Relaxed structures from a DFT study of Mo on Ir's site at the top of the slip by 1/6[11-2] on (111) in Ir (Fm-3m)

They can include metastable forms and reference structures, such as a clean host or a free molecule. Learned potentials proposed many of the starting structures, and made any amorphous part.

A guest at one site (Ir119Mo), relaxed in r2SCAN with the slip held:
120
Lattice="8.1569 -4.7094 0 0 9.4187 0 -0.571 1.2401 22.2693" pbc="T T T"
Ir 5.438 -1.57 1.073
Ir 1.36 0.785 1.075
Ir 4.077 0.785 1.076
Ir 6.798 0.784 1.073
Ir -0.003 3.141 1.077
Ir 2.719 3.139 1.074
Ir 5.44 3.141 1.078
Ir 1.36 5.495 1.073
Ir 4.078 5.494 1.073
Ir 6.798 5.494 1.073
Ir 0 7.849 1.073
Ir 2.719 7.846 1.078
Ir 4.078 -0.783 3.294
Ir 6.798 -0.786 3.294
Ir 0.001 1.571 3.293
Ir 2.719 1.57 3.302
Ir 5.436 1.569 3.293
Ir 1.361 3.924 3.294
Ir 4.077 3.923 3.293
Ir 6.795 3.923 3.293
Ir 0 6.279 3.293
Ir 2.719 6.28 3.295
Ir 5.438 6.28 3.293
Ir 1.361 8.635 3.293
Ir 6.801 -2.357 5.518
Ir 2.72 0.003 5.523
Ir 5.449 -0.004 5.499
Ir 1.363 2.354 5.524
Ir 4.077 2.354 5.524
Ir 6.795 2.351 5.517
Ir 0.003 4.709 5.517
Ir 2.72 4.722 5.499
Ir 5.434 4.709 5.517
Ir 1.359 7.068 5.518
Ir 4.08 7.067 5.517
Ir -0.015 9.41 5.489
Ir 5.439 -1.566 7.734
Ir 6.795 0.781 7.733
Ir -0.003 3.144 7.731
Ir 5.438 3.14 7.736
Ir 1.364 5.493 7.734
Ir 4.073 5.493 7.733
Ir 6.8 5.491 7.729
Ir 2.722 7.846 7.731
Ir -0.002 7.852 7.729
Ir 1.376 0.794 7.757
Ir 4.063 0.795 7.766
Ir 2.72 3.122 7.766
Ir 4.075 -0.778 9.942
Ir 6.799 -0.784 9.935
Ir 0.003 1.58 9.918
Ir 5.435 1.574 9.931
Ir 1.362 3.918 9.941
Ir 4.08 3.92 9.933
Ir 6.804 3.928 9.938
Ir -0.001 6.284 9.94
Ir 2.721 6.28 9.936
Ir 5.442 6.276 9.94
Ir 1.369 8.632 9.919
Mo 2.695 1.554 9.991
Ir 0.802 0.463 12.232
Ir 4.861 -1.901 12.261
Ir 7.583 -1.902 12.26
Ir 3.529 0.441 12.266
Ir 6.224 0.458 12.259
Ir 2.147 2.837 12.266
Ir 4.855 2.802 12.258
Ir 7.582 2.811 12.262
Ir 0.784 5.16 12.26
Ir 3.509 5.161 12.26
Ir 6.224 5.161 12.262
Ir 2.145 7.518 12.26
Ir 7.591 -3.47 14.459
Ir 3.505 -1.124 14.485
Ir 6.224 -1.115 14.465
Ir 2.149 1.241 14.461
Ir 4.868 1.243 14.47
Ir 7.586 1.241 14.466
Ir 0.779 3.598 14.485
Ir 3.51 3.594 14.47
Ir 6.228 3.596 14.466
Ir 2.146 5.948 14.465
Ir 4.869 5.949 14.467
Ir 0.791 8.309 14.459
Ir 6.227 -2.685 16.682
Ir 2.147 -0.329 16.683
Ir 4.868 -0.33 16.685
Ir 7.583 -0.329 16.685
Ir 0.789 2.023 16.682
Ir 3.508 2.026 16.681
Ir 6.227 2.027 16.686
Ir 2.148 4.38 16.684
Ir 4.869 4.38 16.686
Ir 7.586 4.38 16.682
Ir 0.788 6.736 16.682
Ir 3.506 6.732 16.685
Ir 4.867 -1.9 18.905
Ir 7.585 -1.9 18.906
Ir 0.788 0.455 18.905
Ir 3.508 0.455 18.906
Ir 6.227 0.455 18.905
Ir 2.148 2.809 18.902
Ir 4.866 2.81 18.905
Ir 7.586 2.81 18.906
Ir 0.788 5.165 18.905
Ir 3.507 5.166 18.904
Ir 6.227 5.165 18.906
Ir 2.147 7.52 18.907
Ir 7.586 -3.469 21.124
Ir 3.507 -1.114 21.125
Ir 6.227 -1.115 21.124
Ir 2.148 1.241 21.124
Ir 4.866 1.241 21.125
Ir 7.586 1.24 21.124
Ir 0.79 3.595 21.125
Ir 3.506 3.593 21.125
Ir 6.226 3.595 21.125
Ir 2.148 5.949 21.123
Ir 4.867 5.949 21.125
Ir 0.789 8.304 21.125

A guest at one site (Ir119Mo), relaxed in r2SCAN with the slip held:
120
Lattice="8.1569 -4.7094 0 0 9.4187 0 -0.571 1.2401 22.2693" pbc="T T T"
Ir 5.439 -1.57 1.073
Ir 1.36 0.785 1.079
Ir 4.078 0.786 1.074
Ir 6.797 0.785 1.075
Ir 0 3.139 1.073
Ir 2.719 3.139 1.073
Ir 5.438 3.139 1.076
Ir 1.359 5.495 1.074
Ir 4.078 5.494 1.075
Ir 6.798 5.494 1.072
Ir 0 7.849 1.072
Ir 2.719 7.849 1.073
Ir 4.088 -0.79 3.276
Ir 6.801 -0.786 3.297
Ir 0.002 1.569 3.299
Ir 2.716 1.568 3.3
Ir 5.435 1.568 3.297
Ir 1.359 3.936 3.276
Ir 4.075 3.923 3.297
Ir 6.788 3.919 3.276
Ir 0 6.282 3.297
Ir 2.72 6.282 3.297
Ir 5.44 6.278 3.296
Ir 1.36 8.636 3.299
Ir 6.796 -2.354 5.519
Ir 2.71 0.006 5.53
Ir 5.439 -0.002 5.516
Ir 1.36 2.346 5.53
Ir 4.081 2.355 5.518
Ir 6.795 2.355 5.517
Ir 0.002 4.709 5.518
Ir 2.717 4.71 5.517
Ir 5.437 4.708 5.517
Ir 1.36 7.063 5.52
Ir 4.08 7.066 5.518
Ir 0.007 9.422 5.524
Ir 5.436 -1.569 7.732
Ir 4.054 0.784 7.736
Ir 6.798 0.785 7.733
Ir 0.008 3.123 7.735
Ir 2.706 3.119 7.735
Ir 5.438 3.14 7.73
Ir 1.359 5.492 7.733
Ir 4.078 5.494 7.733
Ir 6.82 5.494 7.732
Ir 0.011 7.868 7.732
Ir 2.708 7.865 7.735
Mo 1.368 0.79 7.77
Ir 4.078 -0.788 9.941
Ir 6.792 -0.783 9.936
Ir -0.005 1.556 9.931
Ir 2.737 1.58 9.941
Ir 5.445 1.571 9.933
Ir 1.356 3.926 9.941
Ir 4.083 3.93 9.934
Ir 6.796 3.924 9.937
Ir 0.004 6.275 9.934
Ir 2.718 6.275 9.936
Ir 5.437 6.285 9.934
Ir 1.345 8.635 9.931
Ir 4.867 -1.9 12.263
Ir 7.585 -1.887 12.277
Ir 0.789 0.456 12.258
Ir 3.505 0.453 12.263
Ir 6.224 0.457 12.26
Ir 2.145 2.81 12.262
Ir 4.864 2.807 12.261
Ir 7.587 2.81 12.258
Ir 0.789 5.164 12.263
Ir 3.507 5.162 12.26
Ir 6.226 5.166 12.257
Ir 2.159 7.512 12.278
Ir 7.587 -3.47 14.464
Ir 3.509 -1.116 14.475
Ir 6.226 -1.115 14.467
Ir 2.146 1.239 14.464
Ir 4.866 1.241 14.466
Ir 7.585 1.242 14.466
Ir 0.788 3.597 14.474
Ir 3.508 3.594 14.466
Ir 6.228 3.596 14.466
Ir 2.148 5.95 14.466
Ir 4.868 5.947 14.466
Ir 0.788 8.305 14.464
Ir 6.226 -2.685 16.683
Ir 2.148 -0.33 16.684
Ir 4.868 -0.329 16.683
Ir 7.585 -0.329 16.684
Ir 0.789 2.024 16.681
Ir 3.507 2.025 16.683
Ir 6.226 2.025 16.684
Ir 2.148 4.38 16.682
Ir 4.867 4.38 16.684
Ir 7.586 4.38 16.683
Ir 0.788 6.735 16.684
Ir 3.507 6.733 16.684
Ir 4.867 -1.899 18.905
Ir 7.586 -1.9 18.905
Ir 0.788 0.457 18.904
Ir 3.507 0.456 18.905
Ir 6.227 0.456 18.905
Ir 2.147 2.808 18.905
Ir 4.866 2.81 18.905
Ir 7.586 2.81 18.905
Ir 0.789 5.164 18.904
Ir 3.508 5.164 18.905
Ir 6.227 5.164 18.904
Ir 2.148 7.519 18.906
Ir 7.587 -3.469 21.124
Ir 3.508 -1.114 21.123
Ir 6.225 -1.114 21.126
Ir 2.147 1.24 21.125
Ir 4.867 1.24 21.123
Ir 7.586 1.241 21.123
Ir 0.789 3.595 21.124
Ir 3.509 3.595 21.127
Ir 6.226 3.595 21.123
Ir 2.148 5.95 21.122
Ir 4.867 5.949 21.123
Ir 0.789 8.302 21.126

A guest at one site (Ir119Mo), relaxed in r2SCAN with the slip held:
120
Lattice="8.1569 -4.7094 0 0 9.4187 0 -0.571 1.2401 22.2693" pbc="T T T"
Ir 5.44 -1.572 1.076
Ir 1.36 0.787 1.078
Ir 4.089 0.779 1.055
Ir 6.8 0.784 1.077
Ir 0.002 3.139 1.078
Ir 2.717 3.139 1.079
Ir 5.436 3.137 1.077
Ir 1.359 5.507 1.055
Ir 4.076 5.493 1.077
Ir 6.786 5.488 1.056
Ir -0.001 7.852 1.077
Ir 2.719 7.852 1.077
Ir 4.08 -0.783 3.295
Ir 6.795 -0.783 3.296
Ir 0.008 1.574 3.307
Ir 2.71 1.574 3.307
Ir 5.438 1.568 3.297
Ir 1.359 3.916 3.307
Ir 4.081 3.925 3.296
Ir 6.796 3.926 3.296
Ir 0.002 6.28 3.296
Ir 2.717 6.28 3.296
Ir 5.438 6.278 3.296
Ir 1.36 8.632 3.296
Ir 6.816 -2.355 5.517
Ir 2.71 0.017 5.518
Ir 5.439 0 5.516
Mo 1.359 2.354 5.513
Ir 4.06 2.354 5.518
Ir 6.798 2.354 5.518
Ir 0.01 4.693 5.517
Ir 2.71 4.694 5.517
Ir 5.437 4.709 5.516
Ir 1.36 7.065 5.516
Ir 4.078 7.064 5.517
Ir 0.008 9.435 5.517
Ir 5.438 -1.568 7.733
Ir 1.359 0.795 7.724
Ir 4.081 0.784 7.732
Ir 6.797 0.782 7.734
Ir 0.01 3.133 7.723
Ir 2.708 3.134 7.721
Ir 5.438 3.142 7.733
Ir 1.36 5.497 7.732
Ir 4.081 5.493 7.733
Ir 6.795 5.494 7.733
Ir 0.002 7.849 7.732
Ir 2.717 7.851 7.734
Ir 4.073 -0.784 9.936
Ir -0.004 1.568 9.939
Ir 2.719 1.573 9.934
Ir 5.436 1.573 9.938
Ir 1.362 3.923 9.934
Ir 6.801 3.926 9.935
Ir -0.003 6.274 9.935
Ir 2.72 6.276 9.938
Ir 5.44 6.281 9.935
Ir 6.79 -0.777 9.962
Ir 4.086 3.928 9.962
Ir 1.364 8.623 9.962
Ir 4.868 -1.9 12.26
Ir 7.588 -1.899 12.264
Ir 0.79 0.456 12.264
Ir 3.508 0.455 12.262
Ir 6.224 0.455 12.265
Ir 2.147 2.809 12.257
Ir 4.867 2.81 12.268
Ir 7.586 2.81 12.26
Ir 0.789 5.166 12.262
Ir 3.507 5.165 12.268
Ir 6.227 5.165 12.259
Ir 2.146 7.518 12.264
Ir 7.585 -3.469 14.467
Ir 3.507 -1.116 14.466
Ir 6.226 -1.115 14.468
Ir 2.148 1.241 14.467
Ir 4.867 1.24 14.468
Ir 7.585 1.24 14.466
Ir 0.79 3.595 14.464
Ir 3.507 3.595 14.468
Ir 6.227 3.595 14.466
Ir 2.147 5.949 14.467
Ir 4.868 5.95 14.467
Ir 0.788 8.305 14.469
Ir 6.227 -2.684 16.683
Ir 2.148 -0.329 16.684
Ir 4.867 -0.33 16.684
Ir 7.587 -0.33 16.683
Ir 0.788 2.026 16.681
Ir 3.506 2.026 16.684
Ir 6.226 2.025 16.682
Ir 2.147 4.378 16.684
Ir 4.867 4.38 16.683
Ir 7.586 4.38 16.684
Ir 0.789 6.734 16.683
Ir 3.507 6.734 16.682
Ir 4.866 -1.9 18.903
Ir 7.586 -1.899 18.904
Ir 0.789 0.453 18.907
Ir 3.508 0.455 18.903
Ir 6.225 0.456 18.906
Ir 2.147 2.811 18.905
Ir 4.867 2.81 18.903
Ir 7.586 2.811 18.903
Ir 0.789 5.164 18.905
Ir 3.509 5.165 18.907
Ir 6.226 5.164 18.903
Ir 2.148 7.52 18.903
Ir 7.586 -3.468 21.122
Ir 3.507 -1.115 21.125
Ir 6.227 -1.115 21.122
Ir 2.148 1.241 21.122
Ir 4.869 1.239 21.122
Ir 7.586 1.24 21.122
Ir 0.789 3.594 21.129
Ir 3.507 3.595 21.122
Ir 6.226 3.595 21.124
Ir 2.148 5.949 21.122
Ir 4.866 5.949 21.123
Ir 0.789 8.306 21.123

A guest at one site (Ir119Mo), relaxed in r2SCAN with the slip held:
120
Lattice="8.1569 -4.7094 0 0 9.4187 0 -0.571 1.2401 22.2693" pbc="T T T"
Ir 5.439 -1.568 1.076
Ir 1.367 0.789 1.088
Ir 4.071 0.79 1.088
Ir 6.796 0.783 1.075
Ir -0.003 3.141 1.075
Ir 2.72 3.132 1.088
Ir 5.44 3.14 1.076
Ir 1.361 5.494 1.076
Ir 4.076 5.494 1.076
Ir 6.798 5.492 1.076
Ir 2.719 7.846 1.076
Ir -0.002 7.851 1.077
Ir 4.068 -0.768 3.297
Ir 6.798 -0.785 3.295
Ir 0.019 1.57 3.294
Mo 2.718 1.568 3.294
Ir 5.419 1.57 3.296
Ir 1.369 3.908 3.295
Ir 4.069 3.908 3.295
Ir 6.798 3.924 3.296
Ir 0 6.28 3.296
Ir 2.719 6.28 3.295
Ir 5.438 6.279 3.295
Ir 1.369 8.65 3.294
Ir 6.798 -2.353 5.517
Ir 2.72 0.008 5.505
Ir 5.44 -0.001 5.516
Ir 1.368 2.352 5.505
Ir 4.07 2.35 5.506
Ir 6.796 2.356 5.517
Ir -0.001 4.707 5.517
Ir 2.719 4.712 5.516
Ir 5.439 4.707 5.517
Ir 1.361 7.064 5.516
Ir 4.077 7.064 5.516
Ir -0.002 9.418 5.516
Ir 5.435 -1.568 7.733
Ir 1.362 0.786 7.73
Ir 4.076 0.785 7.732
Ir 6.795 0.787 7.732
Ir 2.718 3.137 7.731
Ir 1.359 5.491 7.733
Ir 4.079 5.491 7.732
Ir 6.8 5.497 7.733
Ir 0.003 7.85 7.733
Ir -0.012 3.144 7.753
Ir 5.451 3.147 7.753
Ir 2.717 7.837 7.753
Ir 4.079 -0.785 9.942
Ir 6.799 -0.782 9.941
Ir 0 1.567 9.942
Ir 2.719 1.571 9.934
Ir 5.437 1.569 9.941
Ir 1.36 3.925 9.941
Ir 4.077 3.924 9.941
Ir 6.796 3.923 9.94
Ir 0.001 6.279 9.939
Ir 2.721 6.278 9.939
Ir 5.438 6.28 9.939
Ir 1.358 8.635 9.942
Ir 4.867 -1.9 12.264
Ir 7.586 -1.9 12.264
Ir 0.789 0.456 12.263
Ir 3.507 0.456 12.262
Ir 6.227 0.454 12.261
Ir 2.147 2.809 12.259
Ir 4.867 2.81 12.262
Ir 7.586 2.811 12.262
Ir 0.789 5.165 12.263
Ir 3.507 5.165 12.26
Ir 6.227 5.165 12.263
Ir 2.148 7.52 12.264
Ir 7.586 -3.469 14.467
Ir 3.508 -1.114 14.467
Ir 6.227 -1.115 14.467
Ir 2.148 1.241 14.466
Ir 4.866 1.241 14.466
Ir 7.586 1.24 14.465
Ir 0.79 3.595 14.467
Ir 3.506 3.593 14.466
Ir 6.226 3.595 14.467
Ir 2.148 5.949 14.466
Ir 4.867 5.949 14.466
Ir 0.789 8.304 14.467
Ir 6.226 -2.685 16.682
Ir 2.148 -0.331 16.685
Ir 4.868 -0.329 16.681
Ir 7.584 -0.329 16.685
Ir 0.789 2.025 16.683
Ir 3.507 2.025 16.683
Ir 6.226 2.025 16.681
Ir 2.148 4.379 16.683
Ir 4.869 4.38 16.685
Ir 7.585 4.38 16.681
Ir 0.789 6.735 16.682
Ir 3.507 6.734 16.681
Ir 4.867 -1.9 18.905
Ir 7.586 -1.9 18.902
Ir 0.788 0.455 18.902
Ir 3.507 0.456 18.902
Ir 6.228 0.454 18.903
Ir 2.148 2.81 18.909
Ir 4.866 2.81 18.903
Ir 7.586 2.81 18.905
Ir 0.789 5.165 18.902
Ir 3.507 5.164 18.903
Ir 6.225 5.164 18.903
Ir 2.148 7.521 18.903
Ir 7.575 -3.475 21.104
Ir 3.508 -1.111 21.126
Ir 6.229 -1.117 21.126
Ir 2.148 1.242 21.128
Ir 4.878 1.235 21.104
Ir 7.589 1.239 21.126
Ir 0.79 3.594 21.127
Ir 3.506 3.594 21.128
Ir 6.224 3.592 21.125
Ir 4.863 5.948 21.126
Ir 2.148 5.962 21.104
Ir 0.788 8.308 21.126

A guest at one site (Ir119Mo), relaxed in r2SCAN with the slip held:
120
Lattice="8.1569 -4.7094 0 0 9.4187 0 -0.571 1.2401 22.2693" pbc="T T T"
Ir 5.437 -1.569 1.075
Mo 1.36 0.785 1.075
Ir 4.059 0.785 1.077
Ir 6.798 0.785 1.075
Ir 0.009 3.124 1.075
Ir 2.709 3.123 1.076
Ir 5.438 3.139 1.076
Ir 1.359 5.494 1.075
Ir 4.078 5.494 1.075
Ir 6.816 5.494 1.075
Ir 0.01 7.866 1.076
Ir 2.71 7.865 1.076
Ir 4.081 -0.786 3.295
Ir 6.796 -0.786 3.294
Ir 0.008 1.565 3.283
Ir 2.712 1.566 3.285
Ir 5.437 1.572 3.295
Ir 1.359 3.927 3.295
Ir 4.08 3.922 3.294
Ir 6.795 3.924 3.295
Ir 0.002 6.279 3.294
Ir 2.717 6.279 3.294
Ir 5.439 6.281 3.295
Ir 1.359 8.642 3.283
Ir 6.787 -2.348 5.536
Ir 2.717 0.001 5.515
Ir 5.435 0.002 5.516
Ir 1.359 2.353 5.514
Ir 4.089 2.361 5.538
Ir 6.801 2.356 5.516
Ir -0.001 4.706 5.516
Ir 2.719 4.706 5.516
Ir 5.441 4.712 5.516
Ir 1.36 7.051 5.537
Ir 4.075 7.065 5.516
Ir 0.001 9.42 5.513
Ir 5.436 -1.569 7.736
Ir 1.359 0.785 7.73
Ir 4.079 0.785 7.737
Ir 6.797 0.785 7.735
Ir 0 3.139 7.737
Ir 2.719 3.139 7.737
Ir 5.44 3.141 7.735
Ir 1.36 5.492 7.736
Ir 4.078 5.494 7.735
Ir 6.798 5.494 7.735
Ir 0 7.85 7.736
Ir 2.719 7.849 7.736
Ir 4.078 -0.787 9.938
Ir 6.797 -0.785 9.941
Ir 0.001 1.569 9.937
Ir 2.718 1.57 9.939
Ir 5.438 1.571 9.94
Ir 1.357 3.925 9.937
Ir 4.079 3.924 9.941
Ir 6.798 3.925 9.937
Ir 0.001 6.279 9.94
Ir 2.719 6.279 9.941
Ir 5.439 6.28 9.94
Ir 1.359 8.634 9.938
Ir 4.868 -1.901 12.262
Ir 7.587 -1.899 12.261
Ir 0.789 0.456 12.26
Ir 3.507 0.457 12.262
Ir 6.226 0.455 12.262
Ir 2.149 2.809 12.263
Ir 4.866 2.81 12.263
Ir 7.586 2.81 12.261
Ir 0.788 5.165 12.261
Ir 3.506 5.163 12.262
Ir 6.226 5.165 12.26
Ir 2.149 7.52 12.262
Ir 7.586 -3.469 14.465
Ir 3.508 -1.114 14.464
Ir 6.224 -1.114 14.468
Ir 2.147 1.241 14.467
Ir 4.867 1.24 14.465
Ir 7.586 1.24 14.465
Ir 0.789 3.595 14.466
Ir 3.51 3.596 14.47
Ir 6.226 3.595 14.464
Ir 2.148 5.95 14.464
Ir 4.866 5.949 14.464
Ir 0.788 8.302 14.467
Ir 6.227 -2.684 16.68
Ir 2.148 -0.329 16.68
Ir 4.868 -0.33 16.681
Ir 7.587 -0.33 16.681
Ir 0.788 2.025 16.687
Ir 3.507 2.025 16.681
Ir 6.226 2.025 16.683
Ir 2.147 4.379 16.681
Ir 4.866 4.379 16.682
Ir 7.586 4.38 16.68
Ir 0.789 6.736 16.682
Ir 3.507 6.735 16.683
Ir 4.87 -1.902 18.906
Ir 7.587 -1.901 18.907
Ir 3.518 0.449 18.885
Ir 0.788 0.457 18.908
Ir 6.23 0.454 18.906
Ir 2.147 2.809 18.909
Ir 4.864 2.807 18.906
Ir 7.585 2.814 18.906
Ir 0.788 5.177 18.886
Ir 3.504 5.163 18.906
Ir 6.215 5.159 18.885
Ir 2.149 7.523 18.906
Ir 7.594 -3.465 21.137
Ir 3.509 -1.113 21.125
Ir 6.224 -1.114 21.125
Ir 2.139 1.245 21.137
Ir 4.866 1.239 21.125
Ir 7.588 1.24 21.125
Ir 0.788 3.586 21.137
Ir 3.51 3.596 21.125
Ir 6.226 3.597 21.125
Ir 2.146 5.949 21.126
Ir 4.868 5.948 21.125
Ir 0.789 8.302 21.126
